Relaxed structures from a DFT study of SiHI adsorbed on Ru/Si-terminated CsCl-type RuSi(110)

They can include metastable forms and reference structures, such as a clean host or a free molecule. Learned potentials proposed many of the starting structures, and made any amorphous part.

A slab (HIRu32Si33), relaxed in rev-vdW-DF2 with the first 32 atoms held:
67
Lattice="10.1525 0 0 -3.3842 9.5719 0 0 0 22.5" pbc="T T F"
Ru 0.846 1.196 6
Si 3.384 1.196 6
Ru 5.922 1.196 6
Si 8.46 1.196 6
Si 0 3.59 6
Ru 2.538 3.59 6
Si 5.076 3.59 6
Ru 7.614 3.59 6
Ru -0.846 5.982 6
Si 1.692 5.982 6
Ru 4.23 5.982 6
Si 6.768 5.982 6
Si -1.692 8.375 6
Ru 0.846 8.375 6
Si 3.384 8.375 6
Ru 5.922 8.375 6
Si 0 0 8.072
Ru 2.538 0 8.072
Si 5.076 0 8.072
Ru 7.614 0 8.072
Ru -0.846 2.393 8.072
Si 1.692 2.393 8.072
Ru 4.23 2.393 8.072
Si 6.768 2.393 8.072
Si -1.692 4.786 8.072
Ru 0.846 4.786 8.072
Si 3.384 4.786 8.072
Ru 5.922 4.786 8.072
Ru -2.538 7.179 8.072
Si 0 7.179 8.072
Ru 2.538 7.179 8.072
Si 5.076 7.179 8.072
Ru 5.931 1.192 10.084
Ru 2.508 3.603 10.146
Ru 7.649 3.563 10.126
Ru -0.839 5.976 10.104
Si 1.711 6.021 10.146
Ru 4.233 5.976 10.082
Ru 0.851 8.371 10.081
Ru 5.928 8.378 10.084
Ru 0.796 1.237 10.163
Si 3.405 1.184 10.175
Si 8.434 1.166 10.166
Si -0.004 3.609 10.193
Si 5.082 3.59 10.177
Si 6.762 5.989 10.18
Si -1.689 8.372 10.177
Si 3.386 8.369 10.171
Ru 4.285 2.382 12.12
Ru 5.903 4.789 12.123
Ru 2.546 7.16 12.115
Ru 7.602 7.206 12.126
Ru -0.82 9.528 12.116
Ru 4.227 9.54 12.118
Si 1.84 2.302 12.218
Ru 0.786 4.81 12.196
Si 8.393 4.857 12.209
Si -0.001 -0.001 12.252
Si 6.764 2.391 12.282
Ru 9.24 2.41 12.285
Si 3.38 4.775 12.272
Si -0.003 7.164 12.324
Si 5.08 7.165 12.279
Si 1.69 9.558 12.273
H 9.151 2.35 13.99
Si 0.428 3.427 13.986
I 0.916 2.958 16.34

A slab (HIRu32Si33), relaxed in rev-vdW-DF2 with the first 32 atoms held:
67
Lattice="10.1525 0 0 -3.3842 9.5719 0 0 0 22.5" pbc="T T F"
Ru 0.846 1.196 6
Si 3.384 1.196 6
Ru 5.922 1.196 6
Si 8.46 1.196 6
Si 0 3.59 6
Ru 2.538 3.59 6
Si 5.076 3.59 6
Ru 7.614 3.59 6
Ru -0.846 5.982 6
Si 1.692 5.982 6
Ru 4.23 5.982 6
Si 6.768 5.982 6
Si -1.692 8.375 6
Ru 0.846 8.375 6
Si 3.384 8.375 6
Ru 5.922 8.375 6
Si 0 0 8.072
Ru 2.538 0 8.072
Si 5.076 0 8.072
Ru 7.614 0 8.072
Ru -0.846 2.393 8.072
Si 1.692 2.393 8.072
Ru 4.23 2.393 8.072
Si 6.768 2.393 8.072
Si -1.692 4.786 8.072
Ru 0.846 4.786 8.072
Si 3.384 4.786 8.072
Ru 5.922 4.786 8.072
Ru -2.538 7.179 8.072
Si 0 7.179 8.072
Ru 2.538 7.179 8.072
Si 5.076 7.179 8.072
Ru 0.848 1.197 10.089
Ru 5.919 1.199 10.089
Ru 2.539 3.588 10.089
Ru 7.601 3.596 10.109
Ru -0.856 5.994 10.109
Ru 4.242 5.97 10.11
Ru 0.843 8.378 10.089
Ru 5.939 8.368 10.11
Si 3.384 1.197 10.19
Si 8.461 1.197 10.184
Si 0.008 3.584 10.18
Si 5.055 3.56 10.15
Si 1.692 5.982 10.184
Si 6.771 5.981 10.219
Si -1.671 8.405 10.15
Si 3.374 8.382 10.177
Ru 7.598 0.016 12.126
Ru -0.835 2.371 12.128
Ru 4.237 2.408 12.124
Ru 0.871 4.782 12.128
Ru 2.517 7.19 12.126
Ru -0.858 9.56 12.124
Si -1.637 4.747 12.205
Ru 5.937 4.8 12.201
Si 5.021 7.218 12.195
Ru 7.607 7.16 12.201
Si 5.068 0.006 12.271
Si 1.697 2.389 12.259
Si 6.777 2.412 12.308
Si 3.411 4.815 12.316
Si -0.015 7.165 12.309
Si 6.75 9.537 12.317
Si 6.73 6.009 14.157
H 5.809 6.661 15.149
I 8.326 4.88 15.743

A slab (HIRu32Si33), relaxed in rev-vdW-DF2 with the first 32 atoms held:
67
Lattice="10.1525 0 0 -3.3842 9.5719 0 0 0 22.5" pbc="T T F"
Ru 0.846 1.196 6
Si 3.384 1.196 6
Ru 5.922 1.196 6
Si 8.46 1.196 6
Si 0 3.59 6
Ru 2.538 3.59 6
Si 5.076 3.59 6
Ru 7.614 3.59 6
Ru -0.846 5.982 6
Si 1.692 5.982 6
Ru 4.23 5.982 6
Si 6.768 5.982 6
Si -1.692 8.375 6
Ru 0.846 8.375 6
Si 3.384 8.375 6
Ru 5.922 8.375 6
Si 0 0 8.072
Ru 2.538 0 8.072
Si 5.076 0 8.072
Ru 7.614 0 8.072
Ru -0.846 2.393 8.072
Si 1.692 2.393 8.072
Ru 4.23 2.393 8.072
Si 6.768 2.393 8.072
Si -1.692 4.786 8.072
Ru 0.846 4.786 8.072
Si 3.384 4.786 8.072
Ru 5.922 4.786 8.072
Ru -2.538 7.179 8.072
Si 0 7.179 8.072
Ru 2.538 7.179 8.072
Si 5.076 7.179 8.072
Ru 0.852 1.201 10.085
Ru 5.913 1.198 10.081
Ru 7.623 3.587 10.09
Ru -0.812 5.955 10.14
Ru 4.221 5.983 10.097
Ru 0.88 8.344 10.138
Si 3.413 8.407 10.148
Ru 5.914 8.386 10.078
Si 3.394 1.19 10.181
Si 8.465 1.207 10.171
Si -0.011 3.584 10.171
Ru 2.494 3.621 10.152
Si 5.088 3.583 10.184
Si 1.703 5.981 10.233
Si 6.756 5.982 10.171
Si -1.71 8.394 10.168
Ru 2.532 0.006 12.121
Ru 7.602 0.036 12.111
Ru -0.82 2.394 12.121
Ru 4.228 2.385 12.124
Ru 5.956 4.778 12.124
Ru 7.547 7.193 12.107
Si 1.699 2.358 12.21
Si 3.467 4.774 12.218
Si -0.148 7.231 12.168
Ru 2.628 7.153 12.207
Si 6.764 2.408 12.279
Si 8.433 4.788 12.265
Ru 0.798 4.862 12.326
Si 5.074 7.18 12.307
Si 1.674 9.545 12.287
Si 6.755 9.566 12.278
Si 1.412 6.613 14.093
I 1.123 4.2 15.067
H 0.544 7.285 15.115

A slab (HIRu32Si33), relaxed in rev-vdW-DF2 with the first 32 atoms held:
67
Lattice="10.1525 0 0 -3.3842 9.5719 0 0 0 22.5" pbc="T T F"
Ru 0.846 1.196 6
Si 3.384 1.196 6
Ru 5.922 1.196 6
Si 8.46 1.196 6
Si 0 3.59 6
Ru 2.538 3.59 6
Si 5.076 3.59 6
Ru 7.614 3.59 6
Ru -0.846 5.982 6
Si 1.692 5.982 6
Ru 4.23 5.982 6
Si 6.768 5.982 6
Si -1.692 8.375 6
Ru 0.846 8.375 6
Si 3.384 8.375 6
Ru 5.922 8.375 6
Si 0 0 8.072
Ru 2.538 0 8.072
Si 5.076 0 8.072
Ru 7.614 0 8.072
Ru -0.846 2.393 8.072
Si 1.692 2.393 8.072
Ru 4.23 2.393 8.072
Si 6.768 2.393 8.072
Si -1.692 4.786 8.072
Ru 0.846 4.786 8.072
Si 3.384 4.786 8.072
Ru 5.922 4.786 8.072
Ru -2.538 7.179 8.072
Si 0 7.179 8.072
Ru 2.538 7.179 8.072
Si 5.076 7.179 8.072
Ru 0.843 1.205 10.097
Ru 5.918 1.205 10.081
Si 8.44 1.158 10.148
Ru 7.655 3.568 10.138
Ru -0.809 5.96 10.14
Ru 4.228 5.975 10.085
Ru 0.851 8.368 10.09
Ru 5.909 8.38 10.078
Si 3.394 1.188 10.184
Si 0.006 3.579 10.233
Ru 2.494 3.621 10.152
Si 5.085 3.582 10.181
Si 1.693 5.994 10.171
Si 6.745 5.994 10.168
Si -1.696 8.387 10.171
Si 3.376 8.368 10.171
Ru 7.575 0 12.111
Ru 4.237 2.398 12.124
Ru 5.915 4.789 12.121
Ru 2.545 7.153 12.12
Ru 7.579 7.239 12.106
Ru -0.828 9.543 12.124
Ru -0.792 2.316 12.205
Si 1.73 2.319 12.218
Si 3.42 4.791 12.21
Si 8.362 4.908 12.168
Si 10.151 0.002 12.308
Si 6.787 2.419 12.287
Ru 0.757 4.805 12.327
Si -0.012 7.204 12.265
Si 5.077 7.194 12.277
Si 1.675 9.571 12.278
Si -0.69 3.641 14.092
H 8.541 4.235 15.117
I 1.49 4.722 15.068
